Relaxed structures: P4/mbm Hf3Si2(100) on F-43m ZnS(110)

3 cells of Hf3Si2(100) on 4 of ZnS(110), with [001] along [1-10]; the film is strained by +4.2% and +2.5% in the plane and −1.6% along its normal. The learned potential PET-MAD placed the film on the substrate, for up to three pairs of terminations. DFT then relaxed up to 6 Å on each side of the interface, with the rest of the substrate held and the rest of the film rigid, and the same atoms of each slab alone.

The interface (36 Hf, 40 S, 24 Si and 40 Zn atoms), relaxed in r2SCAN+rVV10:
140
Lattice="3.7975 0 0 0 21.4819 0 0 0 44.8" pbc="T T F"
S 3.796 4.121 6.717
S 3.796 9.491 6.717
S 3.796 14.861 6.717
S 3.796 20.232 6.717
Zn 1.896 3.067 7.283
Zn 1.896 8.438 7.283
Zn 1.896 13.809 7.283
Zn 1.896 19.179 7.283
Zn 0.002 5.366 8.658
Zn 0.002 10.737 8.658
Zn 0.002 16.107 8.658
Zn 0.002 21.478 8.658
S 1.9 1.343 8.759
S 1.9 6.714 8.759
S 1.9 12.084 8.759
S 1.9 17.455 8.759
S 0.001 4.047 10.616
S 0.001 9.418 10.616
S 0.001 14.788 10.616
S 0.001 20.158 10.616
Zn 1.9 2.696 10.665
Zn 1.9 8.066 10.665
Zn 1.9 13.437 10.665
Zn 1.9 18.807 10.665
Zn 0 0 12.536
S 1.899 1.343 12.536
Zn 0 5.37 12.536
S 1.899 6.713 12.536
Zn 0 10.741 12.536
S 1.899 12.084 12.536
Zn 0 16.111 12.536
S 1.899 17.454 12.536
Zn 1.899 2.685 14.435
S 0 4.028 14.435
Zn 1.899 8.056 14.435
S 0 9.398 14.435
Zn 1.899 13.426 14.435
S 0 14.769 14.435
Zn 1.899 18.797 14.435
S 0 20.139 14.435
Zn 0 0 16.334
S 1.899 1.343 16.334
Zn 0 5.37 16.334
S 1.899 6.713 16.334
Zn 0 10.741 16.334
S 1.899 12.084 16.334
Zn 0 16.111 16.334
S 1.899 17.454 16.334
Zn 1.899 2.685 18.232
S 0 4.028 18.232
Zn 1.899 8.056 18.232
S 0 9.398 18.232
Zn 1.899 13.426 18.232
S 0 14.769 18.232
Zn 1.899 18.797 18.232
S 0 20.139 18.232
Zn 0.014 0.112 20.078
S 1.913 1.439 20.123
S 1.881 6.609 20.061
S 1.879 12.028 20.099
S 1.923 17.42 20.106
Zn 3.783 5.301 20.188
Zn 3.769 10.682 20.179
Zn 0.025 16.084 20.19
Zn 1.932 18.964 21.804
Zn 1.92 2.942 21.91
S 0.034 20.253 21.948
Zn 1.837 7.782 22.014
S 3.744 9.131 21.965
Zn 1.965 13.391 21.968
S 0.06 14.747 22.141
S 0.023 4.214 22.263
S 1.947 1.253 23.568
S 1.951 11.774 23.659
S 1.945 17.944 23.857
Zn 0.049 0.04 24.045
S 1.944 6.689 24.122
Zn 3.055 9.677 24.071
Zn 0.07 15.089 24.484
Zn 1.952 3.084 24.914
Hf 0.054 5.162 25.07
Hf 0.049 18.965 25.066
Hf 0.059 12.286 25.305
Hf 1.952 0.303 26.328
Si 0.055 2.415 26.295
Si 0.103 9.676 26.254
Si 0.053 16.673 26.379
Hf 1.982 7.598 26.511
Hf 1.955 14.631 26.688
Hf 1.959 3.931 27.541
Hf 1.954 18.142 27.648
Si 0.069 6.037 27.735
Hf 1.959 11.074 27.651
Si 0.055 20.284 27.761
Si 0.057 13.146 27.932
Hf 0.058 1.48 28.769
Hf 0.056 8.686 28.767
Hf 0.057 15.803 28.85
Si 0.059 4.216 29.595
Si 0.061 11.361 29.649
Si 0.057 18.536 29.627
Hf 1.961 6.343 29.898
Hf 1.956 20.654 29.907
Hf 1.957 13.487 29.991
Hf 1.958 2.749 31.012
Hf 1.958 9.91 31.012
Hf 1.958 17.071 31.012
Si 0.058 0.625 31.362
Si 0.058 7.785 31.362
Si 0.058 14.946 31.362
Hf 0.06 5.092 32.213
Hf 0.06 12.253 32.213
Hf 0.06 19.413 32.213
Si 0.059 2.396 33.069
Si 0.059 9.557 33.069
Si 0.059 16.717 33.069
Hf 1.957 0.248 33.404
Hf 1.957 7.409 33.404
Hf 1.957 14.569 33.404
Hf 1.957 3.858 34.468
Hf 1.957 11.018 34.468
Hf 1.957 18.179 34.468
Si 0.058 5.968 34.822
Si 0.058 13.129 34.822
Si 0.058 20.29 34.822
Hf 0.055 1.502 35.587
Hf 0.055 8.663 35.587
Hf 0.055 15.824 35.587
Si 0.057 4.193 36.582
Si 0.057 11.354 36.582
Si 0.057 18.514 36.582
Hf 1.955 6.377 36.852
Hf 1.955 13.538 36.852
Hf 1.955 20.698 36.852
Hf 1.954 2.571 37.723
Hf 1.954 9.732 37.723
Hf 1.954 16.893 37.723
Si 0.057 0.722 38.136
Si 0.057 7.883 38.136
Si 0.057 15.043 38.136

The strained slab of P4/mbm Hf3Si2(100) alone (36 Hf and 24 Si atoms), relaxed in r2SCAN+rVV10:
60
Lattice="3.7975 0 0 0 21.4819 0 0 0 25.92" pbc="T T F"
Hf 0.059 5.059 6.602
Hf 0.059 12.22 6.602
Hf 0.059 19.38 6.602
Si 0.06 2.394 7.34
Si 0.06 9.555 7.34
Si 0.06 16.715 7.34
Hf 1.958 0.286 7.701
Hf 1.958 7.447 7.701
Hf 1.958 14.608 7.701
Hf 1.958 3.874 8.72
Hf 1.958 11.034 8.72
Hf 1.958 18.195 8.72
Si 0.06 5.98 9.062
Si 0.06 13.141 9.062
Si 0.06 20.301 9.062
Hf 0.059 1.5 9.914
Hf 0.059 8.66 9.914
Hf 0.059 15.821 9.914
Si 0.06 4.186 10.792
Si 0.06 11.347 10.792
Si 0.06 18.508 10.792
Hf 1.958 6.33 11.118
Hf 1.958 13.491 11.118
Hf 1.958 20.652 11.118
Hf 1.958 2.751 12.172
Hf 1.958 9.912 12.172
Hf 1.958 17.073 12.172
Si 0.059 0.627 12.521
Si 0.059 7.787 12.521
Si 0.059 14.948 12.521
Hf 0.061 5.094 13.372
Hf 0.061 12.254 13.372
Hf 0.061 19.415 13.372
Si 0.06 2.398 14.229
Si 0.06 9.559 14.229
Si 0.06 16.719 14.229
Hf 1.958 0.25 14.563
Hf 1.958 7.41 14.563
Hf 1.958 14.571 14.563
Hf 1.958 3.86 15.628
Hf 1.958 11.02 15.628
Hf 1.958 18.181 15.628
Si 0.059 5.97 15.982
Si 0.059 13.131 15.982
Si 0.059 20.291 15.982
Hf 0.056 1.504 16.747
Hf 0.056 8.665 16.747
Hf 0.056 15.825 16.747
Si 0.058 4.195 17.741
Si 0.058 11.355 17.741
Si 0.058 18.516 17.741
Hf 1.956 6.379 18.012
Hf 1.956 13.54 18.012
Hf 1.956 20.7 18.012
Hf 1.955 2.573 18.882
Hf 1.955 9.734 18.882
Hf 1.955 16.894 18.882
Si 0.058 0.724 19.296
Si 0.058 7.885 19.296
Si 0.058 15.045 19.296

The interface (36 Hf, 40 S, 24 Si and 40 Zn atoms), relaxed in r2SCAN+rVV10:
140
Lattice="3.7975 0 0 0 21.4819 0 0 0 44.8" pbc="T T F"
S 3.796 4.121 6.856
S 3.796 9.491 6.856
S 3.796 14.861 6.856
S 3.796 20.232 6.856
Zn 1.896 3.067 7.421
Zn 1.896 8.438 7.421
Zn 1.896 13.809 7.421
Zn 1.896 19.179 7.421
Zn 0.002 5.366 8.796
Zn 0.002 10.737 8.796
Zn 0.002 16.107 8.796
Zn 0.002 21.478 8.796
S 1.9 1.343 8.898
S 1.9 6.714 8.898
S 1.9 12.084 8.898
S 1.9 17.455 8.898
Zn 1.9 2.696 10.804
S 0.001 4.047 10.755
Zn 1.9 8.066 10.804
S 0.001 9.418 10.755
Zn 1.9 13.437 10.804
S 0.001 14.788 10.755
Zn 1.9 18.807 10.804
S 0.001 20.158 10.755
Zn 0 0 12.675
S 1.899 1.343 12.675
Zn 0 5.37 12.675
S 1.899 6.713 12.675
Zn 0 10.741 12.675
S 1.899 12.084 12.675
Zn 0 16.111 12.675
S 1.899 17.454 12.675
Zn 1.899 2.685 14.573
S 0 4.028 14.573
Zn 1.899 8.056 14.573
S 0 9.398 14.573
Zn 1.899 13.426 14.573
S 0 14.769 14.573
Zn 1.899 18.797 14.573
S 0 20.139 14.573
Zn 0 0 16.472
S 1.899 1.343 16.472
Zn 0 5.37 16.472
S 1.899 6.713 16.472
Zn 0 10.741 16.472
S 1.899 12.084 16.472
Zn 0 16.111 16.472
S 1.899 17.454 16.472
Zn 1.899 2.685 18.371
S 0 4.028 18.371
Zn 1.899 8.056 18.371
S 0 9.398 18.371
Zn 1.899 13.426 18.371
S 0 14.769 18.371
Zn 1.899 18.797 18.371
S 0 20.139 18.371
S 1.702 6.582 20.148
Zn 0.007 10.854 20.172
S 1.911 12.126 20.183
Zn 3.601 5.314 20.253
S 2.006 17.425 20.309
S 1.94 1.383 20.417
Zn 0.103 16.036 20.377
Zn 0.071 21.444 20.37
Zn 1.484 8.095 21.819
S 3.384 9.302 21.782
Zn 2.022 13.442 22.094
Zn 1.663 2.79 22.293
S 3.565 4.201 22.294
S 0.12 14.741 22.341
Zn 2.212 18.678 22.251
S 0.306 20.082 22.332
S 1.051 11.658 23.327
Zn 3.554 5.963 23.901
Zn 2.817 10.166 23.862
S 1.665 7.41 24.023
S 2.557 17.193 24.168
S 1.046 1.821 24.459
Zn 0.605 21.015 24.538
Zn 0.681 14.616 24.873
Hf 0.679 18.248 25.52
Hf 0.806 11.243 25.699
Hf 0.779 3.932 25.771
Si 2.561 20.286 25.895
Si 2.672 13.22 25.956
Si 2.646 5.84 26.12
Hf 2.618 8.689 26.446
Hf 2.712 1.52 26.557
Hf 2.595 15.909 26.595
Si 2.679 11.386 27.642
Si 2.623 18.54 27.561
Si 2.689 4.082 27.67
Hf 0.739 20.659 27.93
Hf 0.75 6.276 27.992
Hf 0.763 13.527 27.981
Hf 0.769 2.674 28.928
Hf 0.762 9.877 28.884
Hf 0.737 17.073 28.897
Si 2.657 7.812 29.247
Si 2.655 0.612 29.27
Si 2.651 14.99 29.267
Hf 2.645 19.418 30.138
Hf 2.659 5.11 30.17
Hf 2.662 12.286 30.161
Si 2.655 2.428 30.983
Si 2.655 9.588 30.983
Si 2.655 16.749 30.983
Hf 0.756 0.302 31.331
Hf 0.756 7.463 31.331
Hf 0.756 14.623 31.331
Hf 0.757 3.883 32.367
Hf 0.757 11.044 32.367
Hf 0.757 18.205 32.367
Si 2.654 6.008 32.716
Si 2.654 13.169 32.716
Si 2.654 20.329 32.716
Hf 2.654 1.534 33.537
Hf 2.654 8.694 33.537
Hf 2.654 15.855 33.537
Si 2.655 4.227 34.422
Si 2.655 11.387 34.422
Si 2.655 18.548 34.422
Hf 0.756 6.308 34.784
Hf 0.756 13.469 34.784
Hf 0.756 20.63 34.784
Hf 0.755 2.732 35.754
Hf 0.755 9.893 35.754
Hf 0.755 17.053 35.754
Si 2.655 0.608 36.086
Si 2.655 7.769 36.086
Si 2.655 14.93 36.086
Hf 2.651 5.109 37.055
Hf 2.651 12.269 37.055
Hf 2.651 19.43 37.055
Si 2.653 2.325 37.77
Si 2.653 9.486 37.77
Si 2.653 16.646 37.77
Hf 0.755 0.339 37.985
Hf 0.755 7.5 37.985
Hf 0.755 14.661 37.985

The strained slab of P4/mbm Hf3Si2(100) alone (36 Hf and 24 Si atoms), relaxed in r2SCAN+rVV10:
60
Lattice="3.7975 0 0 0 21.4819 0 0 0 25.6" pbc="T T F"
Hf 0.768 3.906 6.628
Hf 0.768 11.066 6.628
Hf 0.768 18.227 6.628
Si 2.667 5.878 6.825
Si 2.667 13.039 6.826
Si 2.667 20.199 6.826
Hf 2.667 1.518 7.582
Hf 2.667 8.679 7.582
Hf 2.667 15.84 7.582
Si 2.667 4.17 8.541
Si 2.667 11.331 8.541
Si 2.667 18.491 8.541
Hf 0.768 6.33 8.838
Hf 0.768 13.491 8.838
Hf 0.768 20.651 8.838
Hf 0.768 2.721 9.869
Hf 0.768 9.882 9.869
Hf 0.768 17.042 9.869
Si 2.667 0.629 10.211
Si 2.667 7.789 10.211
Si 2.667 14.95 10.211
Hf 2.667 5.11 11.094
Hf 2.667 12.271 11.094
Hf 2.667 19.431 11.094
Si 2.667 2.422 11.935
Si 2.667 9.582 11.935
Si 2.667 16.743 11.935
Hf 0.769 0.296 12.283
Hf 0.769 7.457 12.283
Hf 0.769 14.618 12.283
Hf 0.769 3.878 13.318
Hf 0.769 11.038 13.318
Hf 0.769 18.199 13.318
Si 2.667 6.002 13.668
Si 2.667 13.163 13.668
Si 2.667 20.323 13.668
Hf 2.666 1.528 14.489
Hf 2.666 8.688 14.489
Hf 2.666 15.849 14.489
Si 2.667 4.221 15.374
Si 2.667 11.382 15.374
Si 2.667 18.542 15.374
Hf 0.768 6.303 15.736
Hf 0.768 13.463 15.736
Hf 0.768 20.624 15.736
Hf 0.767 2.726 16.706
Hf 0.767 9.887 16.706
Hf 0.767 17.047 16.706
Si 2.667 0.603 17.037
Si 2.667 7.763 17.037
Si 2.667 14.924 17.037
Hf 2.664 5.103 18.007
Hf 2.664 12.264 18.007
Hf 2.664 19.424 18.007
Si 2.665 2.319 18.721
Si 2.665 9.48 18.721
Si 2.665 16.64 18.721
Hf 0.767 0.333 18.937
Hf 0.767 7.494 18.937
Hf 0.767 14.655 18.937

The interface (36 Hf, 40 S, 24 Si and 40 Zn atoms), relaxed in r2SCAN+rVV10:
140
Lattice="3.7975 0 0 0 21.4819 0 0 0 44.8" pbc="T T F"
S 3.796 4.121 6.521
S 3.796 9.491 6.521
S 3.796 14.861 6.521
S 3.796 20.232 6.521
Zn 1.896 3.067 7.087
Zn 1.896 8.438 7.087
Zn 1.896 13.809 7.087
Zn 1.896 19.179 7.087
Zn 0.002 5.366 8.462
Zn 0.002 10.737 8.462
Zn 0.002 16.107 8.462
Zn 0.002 21.478 8.462
S 1.9 1.343 8.563
S 1.9 6.714 8.563
S 1.9 12.084 8.563
S 1.9 17.455 8.563
S 0.001 4.047 10.42
S 0.001 9.418 10.42
S 0.001 14.788 10.42
S 0.001 20.158 10.42
Zn 1.9 2.696 10.469
Zn 1.9 8.066 10.469
Zn 1.9 13.437 10.469
Zn 1.9 18.807 10.469
Zn 0 0 12.34
S 1.899 1.343 12.34
Zn 0 5.37 12.34
S 1.899 6.713 12.34
Zn 0 10.741 12.34
S 1.899 12.084 12.34
Zn 0 16.111 12.34
S 1.899 17.454 12.34
Zn 1.899 2.685 14.239
S 0 4.028 14.239
Zn 1.899 8.056 14.239
S 0 9.398 14.239
Zn 1.899 13.426 14.239
S 0 14.769 14.239
Zn 1.899 18.797 14.239
S 0 20.139 14.239
Zn 0 0 16.138
S 1.899 1.343 16.138
Zn 0 5.37 16.138
S 1.899 6.713 16.138
Zn 0 10.741 16.138
S 1.899 12.084 16.138
Zn 0 16.111 16.138
S 1.899 17.454 16.138
Zn 1.899 2.685 18.036
S 0 4.028 18.036
Zn 1.899 8.056 18.036
S 0 9.398 18.036
Zn 1.899 13.426 18.036
S 0 14.769 18.036
Zn 1.899 18.797 18.036
S 0 20.139 18.036
Zn 3.797 16.207 19.844
S 1.899 6.697 19.94
Zn 0 10.813 19.87
S 1.899 12.1 19.871
S 1.898 17.492 19.937
S 1.898 1.26 20.018
Zn 0 5.323 19.981
Zn 3.797 21.339 20.034
Zn 1.898 13.72 21.518
Zn 1.899 8.25 21.664
S 0 14.949 21.736
S 0 9.539 21.808
S 3.796 3.941 21.894
S 3.796 19.819 21.873
Zn 1.898 2.553 21.967
Zn 1.897 18.408 22.122
S 1.9 12.496 23.426
Zn 0.002 11.154 23.46
Zn 3.796 5.496 23.607
S 1.897 6.923 23.551
Zn 3.796 21.059 23.775
S 1.897 1.075 23.914
Zn 3.797 15.474 24.146
S 1.897 16.925 24.108
Si 3.796 19.297 25.612
Si 3.795 4.482 25.755
Si 3.796 11.626 25.811
Hf 1.897 13.743 25.82
Hf 1.897 6.428 25.991
Hf 1.897 21.134 26.047
Hf 1.897 17.578 26.714
Hf 1.897 3.056 26.978
Hf 1.896 10.187 27.037
Si 3.796 15.337 27.127
Si 3.795 8.047 27.267
Si 3.795 0.992 27.384
Hf 3.795 5.442 28.246
Hf 3.795 12.66 28.157
Hf 3.795 19.823 28.213
Si 3.795 17.104 28.899
Si 3.795 2.775 29.033
Si 3.795 9.892 29.032
Hf 1.896 14.995 29.237
Hf 1.896 7.769 29.346
Hf 1.896 0.65 29.38
Hf 1.897 4.218 30.419
Hf 1.897 11.379 30.382
Hf 1.897 18.531 30.378
Si 3.794 6.349 30.755
Si 3.794 13.51 30.755
Si 3.794 20.67 30.755
Hf 3.797 1.882 31.606
Hf 3.797 9.043 31.606
Hf 3.797 16.203 31.606
Si 3.796 4.578 32.462
Si 3.796 11.738 32.462
Si 3.796 18.899 32.462
Hf 1.897 6.704 32.807
Hf 1.897 13.865 32.807
Hf 1.897 21.025 32.807
Hf 1.896 3.123 33.827
Hf 1.896 10.284 33.827
Hf 1.896 17.444 33.827
Si 3.796 0.992 34.174
Si 3.796 8.153 34.174
Si 3.796 15.313 34.174
Hf 3.793 5.458 35.045
Hf 3.793 12.619 35.045
Hf 3.793 19.779 35.045
Si 3.794 2.78 35.885
Si 3.794 9.941 35.885
Si 3.794 17.101 35.885
Hf 1.896 0.669 36.232
Hf 1.896 7.829 36.232
Hf 1.896 14.99 36.232
Hf 1.896 4.212 37.21
Hf 1.896 11.373 37.21
Hf 1.896 18.533 37.21
Si 3.795 6.327 37.617
Si 3.795 13.488 37.617
Si 3.795 20.648 37.617
Hf 3.792 1.817 38.355
Hf 3.792 8.978 38.355
Hf 3.792 16.138 38.355

The strained slab of P4/mbm Hf3Si2(100) alone (36 Hf and 24 Si atoms), relaxed in r2SCAN+rVV10:
60
Lattice="3.7975 0 0 0 21.4819 0 0 0 25.92" pbc="T T F"
Si 3.794 4.597 6.578
Si 3.794 11.758 6.578
Si 3.794 18.918 6.578
Hf 1.895 6.428 7.022
Hf 1.895 13.589 7.022
Hf 1.895 20.75 7.022
Hf 1.896 3.131 7.872
Hf 1.896 10.291 7.872
Hf 1.896 17.452 7.873
Si 3.794 0.921 8.171
Si 3.794 8.082 8.171
Si 3.794 15.243 8.171
Hf 3.794 5.416 9.151
Hf 3.794 12.576 9.151
Hf 3.794 19.737 9.151
Si 3.794 2.71 9.931
Si 3.794 9.87 9.931
Si 3.794 17.031 9.931
Hf 1.895 0.596 10.26
Hf 1.895 7.756 10.26
Hf 1.895 14.917 10.26
Hf 1.896 4.153 11.347
Hf 1.896 11.314 11.347
Hf 1.896 18.474 11.347
Si 3.793 6.3 11.697
Si 3.793 13.46 11.697
Si 3.793 20.621 11.697
Hf 3.796 1.833 12.549
Hf 3.796 8.993 12.549
Hf 3.796 16.154 12.549
Si 3.795 4.529 13.405
Si 3.795 11.689 13.405
Si 3.795 18.85 13.405
Hf 1.896 6.655 13.75
Hf 1.896 13.815 13.75
Hf 1.896 20.976 13.75
Hf 1.895 3.074 14.77
Hf 1.895 10.235 14.77
Hf 1.895 17.395 14.77
Si 3.795 0.943 15.116
Si 3.795 8.103 15.116
Si 3.795 15.264 15.116
Hf 3.792 5.409 15.988
Hf 3.792 12.569 15.988
Hf 3.792 19.73 15.988
Si 3.793 2.731 16.828
Si 3.793 9.891 16.828
Si 3.793 17.052 16.828
Hf 1.895 0.62 17.174
Hf 1.895 7.78 17.174
Hf 1.895 14.941 17.174
Hf 1.895 4.163 18.153
Hf 1.895 11.324 18.153
Hf 1.895 18.484 18.153
Si 3.794 6.278 18.559
Si 3.794 13.438 18.559
Si 3.794 20.599 18.559
Hf 3.791 1.768 19.298
Hf 3.791 8.929 19.298
Hf 3.791 16.089 19.298
